Relaxed structures: Pm-3n Nb3Sn(110) on Fd-3m La2Zr2O7(110)

2 cells of Nb3Sn(110) on 1 of La2Zr2O7(110), with [1-10] along [1-10]; the film is strained by +1.9% and +1.9% in the plane and −1.7% along its normal. The learned potential PET-MAD placed the film on the substrate, for up to three pairs of terminations. DFT then relaxed up to 6 Å on each side of the interface, with the rest of the substrate held and the rest of the film rigid, and the same atoms of each slab alone.

The interface (20 La, 48 Nb, 70 O, 16 Sn and 20 Zr atoms), relaxed in r2SCAN+rVV10:
174
Lattice="7.6252 0 0 0 10.7837 0 0 0 48" pbc="T T F"
O 1.7 8.136 7.077
O 5.925 8.134 7.083
La 3.809 9.623 7.306
Zr 0 9.255 7.403
O 1.493 0.008 7.63
O 6.132 0.007 7.629
O 3.814 0.68 8.951
La 1.927 6.744 9.083
La 5.697 6.744 9.078
O 3.81 8.34 9.117
Zr 1.81 1.202 9.246
Zr 5.815 1.199 9.246
O 0 2.134 9.171
O 3.813 5.228 9.161
O 0 5.549 9.23
O 0.003 8.571 9.236
O 2.254 2.711 10.623
O 5.368 2.712 10.618
O 1.597 10.747 10.769
O 6.027 10.748 10.77
Zr 3.811 4.118 10.929
La 7.624 4.053 10.924
Zr 0 9.361 11.149
La 3.812 9.314 11.159
O 2.242 5.39 11.433
O 5.381 5.387 11.438
O 1.597 8.108 11.411
O 6.028 8.105 11.406
O 3.813 0 12.968
La 1.906 1.348 12.968
La 5.719 1.348 12.968
O 0 2.696 12.968
O 3.813 3.158 12.968
O 0 5.854 12.968
Zr 1.906 6.74 12.968
Zr 5.719 6.74 12.968
O 3.813 7.626 12.968
O 0 10.322 12.968
O 2.233 5.392 14.548
O 5.392 5.392 14.548
O 1.579 8.088 14.548
O 6.046 8.088 14.548
La 0 4.044 14.875
Zr 3.813 4.044 14.875
Zr 0 9.436 14.875
La 3.813 9.436 14.875
O 1.579 0 15.201
O 6.046 0 15.201
O 2.233 2.696 15.201
O 5.392 2.696 15.201
O 3.813 0.462 16.781
Zr 1.906 1.348 16.781
Zr 5.719 1.348 16.781
O 0 2.234 16.781
O 3.813 4.93 16.781
O 0 5.392 16.781
La 1.906 6.74 16.781
La 5.719 6.74 16.781
O 3.813 8.088 16.781
O 0 8.55 16.781
O 1.579 0 18.36
O 6.046 0 18.36
O 2.233 2.696 18.36
O 5.392 2.696 18.36
La 0 4.044 18.687
Zr 3.813 4.044 18.687
Zr 0 9.436 18.687
La 3.813 9.436 18.687
O 2.233 5.392 19.014
O 5.392 5.392 19.014
O 1.579 8.088 19.014
O 6.046 8.088 19.014
O 3.813 0 20.593
La 1.906 1.348 20.593
La 5.719 1.348 20.593
O 0 2.696 20.593
O 3.813 3.158 20.593
O 0 5.854 20.593
Zr 1.906 6.74 20.593
Zr 5.719 6.74 20.593
O 3.813 7.626 20.593
O 0 10.322 20.593
O 1.548 8.212 21.944
O 5.319 5.39 22.133
O 6.074 8.062 22.222
O 2.306 5.449 22.254
Zr 3.791 4.061 22.527
La 3.694 9.349 22.517
Zr 0.026 9.409 22.48
La 0.015 4.085 22.554
O 5.41 2.725 22.741
O 1.62 0.033 22.795
O 2.189 2.746 22.828
O 5.977 10.738 22.843
Zr 5.671 1.394 24.233
O 7.609 5.55 24.239
La 5.664 6.679 24.237
Zr 1.767 1.398 24.294
O 7.559 2.201 24.367
O 0.499 8.635 24.384
O 3.66 8.086 24.457
O 3.79 0.552 24.568
O 3.985 4.863 24.629
La 1.927 6.486 24.8
O 6.247 0.229 25.904
O 5.988 8.232 26
O 1.682 0.236 26.133
Zr 0.054 9.579 26.106
La 4.01 9.482 26.39
Nb 3.452 1.695 26.591
Nb 3.949 4.162 26.62
O 2.097 4.916 26.805
Nb 6.377 1.742 27.381
Nb 6.423 7.194 27.668
Nb 1.38 3.233 28.135
Nb 1.423 0.523 28.307
Nb 1.324 5.963 28.397
Nb 1.303 8.508 28.587
Nb 6.132 4.555 29.021
Nb 4.402 1.85 29.06
Nb 4.443 7.209 29.247
Nb 6.293 9.937 29.203
Sn 3.419 9.96 30.042
Sn 7.17 1.886 30.121
Sn 3.369 4.497 30.052
Sn 7.113 7.182 30.328
Nb 2.385 1.855 30.95
Nb 0.513 4.497 30.925
Nb 2.428 7.238 30.94
Nb 0.501 9.985 30.968
Nb 5.236 0.541 31.942
Nb 5.244 3.198 31.93
Nb 5.187 5.875 31.958
Nb 5.222 8.624 31.977
Nb 0.5 1.872 32.87
Nb 2.382 4.57 32.869
Nb 0.5 7.264 32.87
Nb 2.382 9.962 32.869
Sn 3.346 1.874 33.766
Sn 7.158 4.57 33.764
Sn 3.346 7.266 33.766
Sn 7.158 9.962 33.764
Nb 6.195 1.875 34.66
Nb 4.313 4.57 34.661
Nb 6.195 7.267 34.66
Nb 4.313 9.962 34.661
Nb 1.438 0.529 35.603
Nb 1.438 3.225 35.603
Nb 1.438 5.92 35.603
Nb 1.438 8.616 35.603
Nb 4.301 1.874 36.579
Nb 6.2 4.571 36.579
Nb 4.301 7.266 36.579
Nb 6.2 9.963 36.579
Sn 7.143 1.874 37.409
Sn 3.358 4.57 37.408
Sn 7.143 7.266 37.409
Sn 3.358 9.962 37.408
Nb 2.303 1.875 38.352
Nb 0.572 4.572 38.355
Nb 2.303 7.267 38.352
Nb 0.572 9.963 38.355
Nb 5.252 0.529 39.253
Nb 5.25 3.228 39.252
Nb 5.252 5.921 39.253
Nb 5.25 8.62 39.252
Nb 0.409 1.881 40.178
Nb 2.473 4.574 40.18
Nb 0.409 7.273 40.178
Nb 2.473 9.965 40.18
Sn 3.302 1.876 41.065
Sn 7.198 4.577 41.067
Sn 3.302 7.268 41.065
Sn 7.198 9.968 41.067

The strained slab of Pm-3n Nb3Sn(110) alone (48 Nb and 16 Sn atoms), relaxed in r2SCAN+rVV10:
64
Lattice="7.6252 0 0 0 10.7837 0 0 0 26.88" pbc="T T F"
Nb 6.615 1.738 6.635
Nb 4.316 4.436 6.635
Nb 6.615 7.13 6.635
Nb 4.316 9.828 6.635
Nb 1.653 0.399 7.602
Nb 1.653 3.095 7.602
Nb 1.653 5.79 7.602
Nb 1.653 8.487 7.602
Nb 4.594 1.746 8.12
Nb 6.338 4.442 8.119
Nb 4.594 7.138 8.12
Nb 6.338 9.834 8.119
Sn 7.307 1.746 9.336
Sn 3.625 4.442 9.335
Sn 7.307 7.138 9.336
Sn 3.625 9.834 9.335
Nb 2.586 1.745 10.07
Nb 0.722 4.442 10.07
Nb 2.586 7.137 10.07
Nb 0.722 9.834 10.07
Nb 5.466 0.399 11.135
Nb 5.465 3.095 11.135
Nb 5.466 5.791 11.135
Nb 5.465 8.486 11.135
Nb 0.713 1.746 12.017
Nb 2.595 4.444 12.017
Nb 0.713 7.138 12.017
Nb 2.595 9.836 12.017
Sn 3.559 1.748 12.913
Sn 7.371 4.444 12.911
Sn 3.559 7.14 12.913
Sn 7.371 9.836 12.911
Nb 6.408 1.748 13.808
Nb 4.526 4.444 13.808
Nb 6.408 7.14 13.808
Nb 4.526 9.836 13.808
Nb 1.651 0.402 14.75
Nb 1.651 5.794 14.75
Nb 1.651 3.098 14.75
Nb 1.651 8.49 14.75
Nb 4.514 1.748 15.727
Nb 6.413 4.445 15.726
Nb 4.514 7.14 15.727
Nb 6.413 9.837 15.726
Sn 7.356 1.748 16.556
Sn 3.571 4.443 16.556
Sn 7.356 7.14 16.556
Sn 3.571 9.835 16.556
Nb 2.516 1.749 17.499
Nb 0.785 4.445 17.503
Nb 2.516 7.141 17.499
Nb 0.785 9.837 17.503
Nb 5.464 0.403 18.4
Nb 5.463 3.102 18.399
Nb 5.464 5.795 18.4
Nb 5.463 8.494 18.399
Nb 0.622 1.755 19.326
Nb 2.686 4.447 19.327
Nb 0.622 7.147 19.326
Nb 2.686 9.839 19.327
Sn 3.514 1.75 20.212
Sn 7.41 4.45 20.214
Sn 3.514 7.142 20.212
Sn 7.41 9.842 20.214

The interface (20 La, 48 Nb, 70 O, 16 Sn and 20 Zr atoms), relaxed in r2SCAN+rVV10:
174
Lattice="7.6252 0 0 0 10.7837 0 0 0 50.4" pbc="T T F"
O 1.7 8.136 7.679
O 5.925 8.134 7.684
La 3.809 9.623 7.907
Zr 0 9.255 8.004
O 1.493 0.008 8.231
O 6.132 0.007 8.23
O 3.814 0.68 9.552
La 1.927 6.744 9.684
La 5.697 6.744 9.679
O 3.81 8.34 9.718
Zr 1.81 1.202 9.848
Zr 5.815 1.199 9.847
O 0 2.134 9.773
O 3.813 5.228 9.762
O 0 5.549 9.831
O 0.003 8.571 9.837
O 2.254 2.711 11.224
O 5.368 2.712 11.22
O 1.597 10.747 11.37
O 6.027 10.748 11.371
Zr 3.811 4.118 11.53
La 7.624 4.053 11.525
La 3.812 9.314 11.76
Zr 0 9.361 11.751
O 2.242 5.39 12.034
O 5.381 5.387 12.039
O 1.597 8.108 12.012
O 6.028 8.105 12.008
O 3.813 0 13.569
La 1.906 1.348 13.569
La 5.719 1.348 13.569
O 0 2.696 13.569
O 3.813 3.158 13.569
O 0 5.854 13.569
Zr 1.906 6.74 13.569
Zr 5.719 6.74 13.569
O 3.813 7.626 13.569
O 0 10.322 13.569
O 2.233 5.392 15.149
O 5.392 5.392 15.149
O 1.579 8.088 15.149
O 6.046 8.088 15.149
La 0 4.044 15.476
Zr 3.813 4.044 15.476
Zr 0 9.436 15.476
La 3.813 9.436 15.476
O 1.579 0 15.803
O 6.046 0 15.803
O 2.233 2.696 15.803
O 5.392 2.696 15.803
O 3.813 0.462 17.382
Zr 1.906 1.348 17.382
Zr 5.719 1.348 17.382
O 0 2.234 17.382
O 3.813 4.93 17.382
O 0 5.392 17.382
La 1.906 6.74 17.382
La 5.719 6.74 17.382
O 3.813 8.088 17.382
O 0 8.55 17.382
O 1.579 0 18.962
O 6.046 0 18.962
O 2.233 2.696 18.962
O 5.392 2.696 18.962
La 0 4.044 19.288
Zr 3.813 4.044 19.288
Zr 0 9.436 19.288
La 3.813 9.436 19.288
O 2.233 5.392 19.615
O 5.392 5.392 19.615
O 1.579 8.088 19.615
O 6.046 8.088 19.615
O 3.813 0 21.195
La 1.906 1.348 21.195
La 5.719 1.348 21.195
O 0 2.696 21.195
O 3.813 3.158 21.195
O 0 5.854 21.195
Zr 1.906 6.74 21.195
Zr 5.719 6.74 21.195
O 3.813 7.626 21.195
O 0 10.322 21.195
O 2.244 5.351 22.739
O 5.38 5.366 22.741
O 1.54 8.092 22.763
O 6.088 8.085 22.811
La 3.803 9.357 23.036
Zr 0.004 9.466 23.146
La 7.615 4.042 23.188
Zr 3.819 4.051 23.195
O 5.8 10.773 23.242
O 1.802 10.764 23.282
O 2.227 2.651 23.546
O 5.416 2.677 23.487
Zr 5.885 1.251 24.83
Zr 1.713 1.235 24.89
O 3.841 5.106 24.947
O 7.615 5.452 24.947
La 1.951 6.598 24.866
O 7.571 10.715 24.898
O 7.616 2.38 25.019
La 5.695 6.633 24.962
O 0.085 8.241 25.042
O 3.789 8.249 25.127
O 3.828 0.69 25.218
Zr 7.475 9.495 26.554
La 3.973 9.78 26.874
O 1.597 10.541 26.922
O 6.077 0.401 26.987
O 5.942 8.204 27.163
Sn 2.095 2.296 28.105
Sn 1.793 7.42 28.231
Nb 6.327 1.234 28.843
Nb 6.341 7.64 29.012
Nb 1.358 10.234 28.991
Nb 1.089 4.792 29.129
Nb 3.696 0.65 30.117
Nb 3.785 3.354 30.123
Nb 3.695 5.959 30.066
Nb 3.679 8.663 30.162
Nb 6.642 9.964 30.634
Nb 0.798 1.968 30.719
Nb 6.674 4.66 30.798
Nb 0.785 7.226 30.88
Sn 5.718 1.897 31.779
Sn 5.657 7.313 31.842
Sn 1.728 10.015 31.839
Sn 1.798 4.598 31.861
Nb 2.783 1.931 32.585
Nb 4.713 4.598 32.591
Nb 2.772 7.31 32.63
Nb 4.651 10.011 32.652
Nb 7.525 0.565 33.638
Nb 7.522 3.254 33.627
Nb 7.529 5.955 33.622
Nb 7.54 8.67 33.665
Nb 4.665 1.913 34.547
Nb 2.783 4.606 34.548
Nb 4.665 7.305 34.547
Nb 2.783 9.998 34.548
Sn 1.816 1.913 35.442
Sn 5.629 4.608 35.444
Sn 1.816 7.305 35.442
Sn 5.629 10 35.444
Nb 6.596 1.913 36.339
Nb 0.852 4.609 36.338
Nb 6.596 7.305 36.339
Nb 0.852 10.001 36.338
Nb 3.721 0.567 37.281
Nb 3.721 3.263 37.281
Nb 3.721 5.959 37.281
Nb 3.721 8.655 37.281
Nb 0.88 1.914 38.29
Nb 6.603 4.608 38.275
Nb 0.88 7.306 38.29
Nb 6.603 10 38.275
Sn 5.618 1.912 39.046
Sn 5.618 7.304 39.046
Sn 1.817 4.609 39.054
Sn 1.817 10.001 39.054
Nb 4.581 4.61 40.045
Nb 4.581 10.002 40.045
Nb 2.851 1.913 40.206
Nb 2.851 7.305 40.206
Nb 7.503 0.571 40.86
Nb 7.506 3.264 40.856
Nb 7.503 5.963 40.86
Nb 7.506 8.656 40.856
Nb 4.87 1.911 41.804
Nb 2.757 4.624 41.751
Nb 4.87 7.303 41.804
Nb 2.757 10.016 41.751
Sn 5.612 4.607 42.753
Sn 5.612 9.999 42.753

The strained slab of Pm-3n Nb3Sn(110) alone (48 Nb and 16 Sn atoms), relaxed in r2SCAN+rVV10:
64
Lattice="7.6252 0 0 0 10.7837 0 0 0 28" pbc="T T F"
Sn 1.893 1.894 6.695
Sn 1.893 7.285 6.695
Nb 1.188 4.589 7.621
Nb 1.19 9.981 7.624
Nb 6.655 1.929 7.699
Nb 6.654 7.297 7.7
Nb 3.738 0.528 8.594
Nb 3.738 3.256 8.591
Nb 3.739 5.921 8.592
Nb 3.737 8.648 8.592
Nb 6.691 4.588 9.25
Nb 6.691 9.979 9.252
Nb 0.807 1.892 9.397
Nb 0.807 7.288 9.397
Sn 5.665 1.892 10.382
Sn 1.804 4.59 10.386
Sn 5.665 7.284 10.383
Sn 1.804 9.982 10.388
Nb 2.801 1.895 11.178
Nb 4.698 4.588 11.171
Nb 2.801 7.286 11.178
Nb 4.7 9.98 11.17
Nb 7.548 0.538 12.194
Nb 7.551 3.245 12.193
Nb 7.549 5.93 12.195
Nb 7.55 8.636 12.193
Nb 4.684 1.89 13.1
Nb 2.802 4.584 13.101
Nb 4.684 7.282 13.1
Nb 2.802 9.976 13.101
Sn 1.835 1.891 13.994
Sn 5.648 4.586 13.997
Sn 1.835 7.282 13.994
Sn 5.648 9.978 13.997
Nb 6.614 1.891 14.892
Nb 0.871 4.587 14.891
Nb 6.614 7.282 14.892
Nb 0.871 9.979 14.891
Nb 3.74 0.545 15.834
Nb 3.74 3.241 15.833
Nb 3.74 5.937 15.834
Nb 3.74 8.633 15.833
Nb 0.899 1.892 16.843
Nb 6.621 4.585 16.827
Nb 0.899 7.284 16.843
Nb 6.621 9.977 16.827
Sn 5.637 1.89 17.599
Sn 1.835 4.587 17.606
Sn 5.637 7.282 17.599
Sn 1.835 9.979 17.606
Nb 4.599 4.588 18.598
Nb 4.599 9.979 18.598
Nb 2.87 1.891 18.759
Nb 2.87 7.283 18.759
Nb 7.522 0.549 19.413
Nb 7.525 3.242 19.409
Nb 7.522 5.941 19.413
Nb 7.525 8.634 19.409
Nb 2.775 4.602 20.303
Nb 2.775 9.994 20.303
Nb 4.889 1.889 20.357
Nb 4.889 7.281 20.357
Sn 5.63 4.585 21.306
Sn 5.63 9.976 21.306

The interface (20 La, 48 Nb, 70 O, 16 Sn and 20 Zr atoms), relaxed in r2SCAN+rVV10:
174
Lattice="7.6252 0 0 0 10.7837 0 0 0 48" pbc="T T F"
O 1.7 8.136 6.646
O 5.925 8.134 6.651
La 3.809 9.623 6.874
Zr 0 9.255 6.971
O 1.493 0.008 7.198
O 6.132 0.007 7.197
O 3.814 0.68 8.519
La 5.697 6.744 8.646
O 0 2.134 8.74
O 3.813 5.228 8.729
La 1.927 6.744 8.651
O 3.81 8.34 8.685
Zr 1.81 1.202 8.815
Zr 5.815 1.199 8.814
O 0 5.549 8.798
O 0.003 8.571 8.805
O 2.254 2.711 10.191
O 5.368 2.712 10.187
O 1.597 10.747 10.337
O 6.027 10.748 10.338
Zr 3.811 4.118 10.497
La 7.624 4.053 10.492
La 3.812 9.314 10.727
Zr 0 9.361 10.718
O 2.242 5.39 11.001
O 5.381 5.387 11.006
O 1.597 8.108 10.979
O 6.028 8.105 10.975
O 3.813 0 12.537
La 1.906 1.348 12.537
La 5.719 1.348 12.537
O 0 2.696 12.537
O 3.813 3.158 12.537
O 0 5.854 12.537
Zr 1.906 6.74 12.537
Zr 5.719 6.74 12.537
O 3.813 7.626 12.537
O 0 10.322 12.537
O 2.233 5.392 14.116
O 5.392 5.392 14.116
O 1.579 8.088 14.116
O 6.046 8.088 14.116
La 0 4.044 14.443
Zr 3.813 4.044 14.443
Zr 0 9.436 14.443
La 3.813 9.436 14.443
O 1.579 0 14.77
O 6.046 0 14.77
O 2.233 2.696 14.77
O 5.392 2.696 14.77
O 3.813 0.462 16.349
Zr 1.906 1.348 16.349
Zr 5.719 1.348 16.349
O 0 2.234 16.349
O 3.813 4.93 16.349
O 0 5.392 16.349
La 1.906 6.74 16.349
La 5.719 6.74 16.349
O 3.813 8.088 16.349
O 0 8.55 16.349
O 1.579 0 17.929
O 6.046 0 17.929
O 2.233 2.696 17.929
O 5.392 2.696 17.929
La 0 4.044 18.256
Zr 3.813 4.044 18.256
Zr 0 9.436 18.256
La 3.813 9.436 18.256
O 2.233 5.392 18.582
O 5.392 5.392 18.582
O 1.579 8.088 18.582
O 6.046 8.088 18.582
O 3.813 0 20.162
La 1.906 1.348 20.162
La 5.719 1.348 20.162
O 0 2.696 20.162
O 3.813 3.158 20.162
O 0 5.854 20.162
Zr 1.906 6.74 20.162
Zr 5.719 6.74 20.162
O 3.813 7.626 20.162
O 0 10.322 20.162
O 2.254 5.41 21.706
O 5.387 5.412 21.729
O 1.601 8.116 21.737
O 6.06 8.146 21.655
La 3.872 9.277 21.986
Zr 7.623 9.379 22.034
Zr 3.824 4.119 22.171
La 7.597 4.092 22.158
O 5.983 -0.001 22.347
O 5.399 2.726 22.412
O 1.614 10.781 22.434
O 2.203 2.748 22.453
Zr 1.798 1.337 23.885
Zr 5.773 1.283 23.852
O 0.018 5.531 23.905
O 7.579 8.498 23.926
O 7.583 2.187 24.01
O 3.818 5.16 23.963
La 1.964 6.713 23.95
O 3.941 8.282 24.044
O 3.787 0.979 24.328
La 5.702 6.62 24.25
O 6.074 10.583 25.218
O 1.493 0.017 25.475
Zr 0.034 9.39 25.725
O 1.825 8.13 25.913
La 3.694 9.783 25.856
O 6.19 8.009 26.388
Sn 5.725 5.193 27.912
Sn 1.771 2.48 27.977
Sn 1.781 7.785 28.021
Sn 5.862 0.05 28.123
Nb 6.379 7.974 28.355
Nb 0.991 5.135 28.816
Nb 6.557 2.671 28.874
Nb 1.034 10.535 28.852
Nb 3.777 1.249 29.731
Nb 3.767 3.919 29.688
Nb 3.82 6.614 29.715
Nb 3.781 9.335 29.667
Nb 6.727 5.26 30.619
Nb 0.838 2.617 30.692
Nb 0.868 8.042 30.693
Nb 6.772 10.743 30.734
Sn 5.713 7.995 31.494
Sn 5.665 2.608 31.606
Sn 1.903 5.318 31.565
Sn 1.936 10.691 31.589
Nb 2.832 2.605 32.419
Nb 4.758 5.321 32.411
Nb 2.879 7.99 32.387
Nb 4.751 10.668 32.432
Nb 7.613 1.258 33.385
Nb 7.613 3.953 33.384
Nb 7.613 6.649 33.385
Nb 7.613 9.345 33.384
Nb 4.745 2.603 34.328
Nb 2.862 5.297 34.328
Nb 4.745 7.995 34.328
Nb 2.862 10.689 34.328
Sn 1.895 2.603 35.222
Sn 5.709 5.299 35.224
Sn 1.895 7.995 35.222
Sn 5.709 10.691 35.224
Nb 6.675 2.603 36.119
Nb 0.932 5.3 36.119
Nb 6.675 7.995 36.119
Nb 0.932 10.691 36.119
Nb 3.801 1.257 37.026
Nb 3.803 3.951 37.027
Nb 3.801 6.649 37.026
Nb 3.803 9.343 37.027
Nb 0.946 2.601 38.071
Nb 6.658 5.296 38.072
Nb 0.946 7.993 38.071
Nb 6.658 10.688 38.072
Sn 5.683 2.599 38.78
Sn 1.921 5.296 38.782
Sn 5.683 7.991 38.78
Sn 1.921 10.688 38.782
Nb 2.941 2.601 39.975
Nb 4.663 5.295 39.972
Nb 2.941 7.992 39.975
Nb 4.663 10.687 39.972
Nb 7.611 1.257 40.556
Nb 7.614 3.949 40.555
Nb 7.611 6.649 40.556
Nb 7.614 9.34 40.555
Nb 4.897 2.588 41.47
Nb 2.707 5.3 41.471
Nb 4.897 7.98 41.47
Nb 2.707 10.692 41.471

The strained slab of Pm-3n Nb3Sn(110) alone (48 Nb and 16 Sn atoms), relaxed in r2SCAN+rVV10:
64
Lattice="7.6252 0 0 0 10.7837 0 0 0 26.88" pbc="T T F"
Sn 1.845 2.689 6.713
Sn 5.857 5.391 6.712
Sn 1.846 8.081 6.712
Sn 5.857 10.782 6.712
Nb 6.611 2.695 7.561
Nb 1.092 5.385 7.56
Nb 6.612 8.087 7.56
Nb 1.092 10.776 7.56
Nb 3.849 1.332 8.424
Nb 3.853 4.028 8.424
Nb 3.849 6.724 8.424
Nb 3.853 9.42 8.423
Nb 0.885 2.671 9.403
Nb 6.818 5.365 9.402
Nb 0.886 8.062 9.402
Nb 6.818 10.758 9.402
Sn 5.728 2.674 10.32
Sn 1.975 5.37 10.321
Sn 5.728 8.066 10.32
Sn 1.975 10.762 10.321
Nb 2.901 2.676 11.165
Nb 4.803 5.373 11.166
Nb 2.901 8.068 11.165
Nb 4.803 10.764 11.166
Nb 0.037 1.327 12.131
Nb 0.037 4.023 12.131
Nb 0.037 6.719 12.131
Nb 0.037 9.415 12.131
Nb 4.794 2.672 13.074
Nb 2.912 5.366 13.075
Nb 4.794 8.064 13.074
Nb 2.912 10.758 13.075
Sn 1.945 2.673 13.969
Sn 5.758 5.368 13.971
Sn 1.945 8.065 13.969
Sn 5.758 10.76 13.971
Nb 6.725 2.673 14.866
Nb 0.981 5.369 14.865
Nb 6.725 8.065 14.866
Nb 0.981 10.761 14.865
Nb 3.85 1.326 15.773
Nb 3.852 4.02 15.773
Nb 3.85 6.718 15.773
Nb 3.852 9.412 15.773
Nb 0.996 2.671 16.818
Nb 6.708 5.366 16.819
Nb 0.996 8.062 16.818
Nb 6.708 10.757 16.819
Sn 5.733 2.668 17.526
Sn 1.97 5.366 17.529
Sn 5.733 8.06 17.526
Sn 1.97 10.758 17.529
Nb 2.99 2.67 18.722
Nb 4.713 5.364 18.719
Nb 2.99 8.062 18.722
Nb 4.713 10.756 18.719
Nb 0.036 1.327 19.302
Nb 0.039 4.018 19.301
Nb 0.036 6.718 19.302
Nb 0.039 9.41 19.301
Nb 4.946 2.657 20.217
Nb 2.757 5.37 20.217
Nb 4.946 8.049 20.217
Nb 2.757 10.762 20.217
